Relaxed surfaces of MnNi2Sn2 (P-3m1)

Miller indices refer to the conventional cell with roughly a = 4.2 Å, c = 5.3 Å. A slab's termination, or an adsorbate's site, needn't be the most stable one. Unless it was free, the lattice is the bulk crystal's, which may come from another functional.

A (0001) slab (2 Mn, 4 Ni and 4 Sn atoms), relaxed in r2SCAN:
10
Lattice="4.295 0 0 -2.1475 3.7195 0 0 0 22.8718" pbc="T T F"
Sn 0 2.48 7.145
Ni 2.147 1.24 8.045
Mn 0 0 8.713
Ni 0 2.48 9.72
Sn 2.147 1.24 10.52
Sn 0 2.48 12.351
Ni 2.147 1.24 13.152
Mn 0 0 14.159
Ni 0 2.48 14.826
Sn 2.147 1.24 15.726
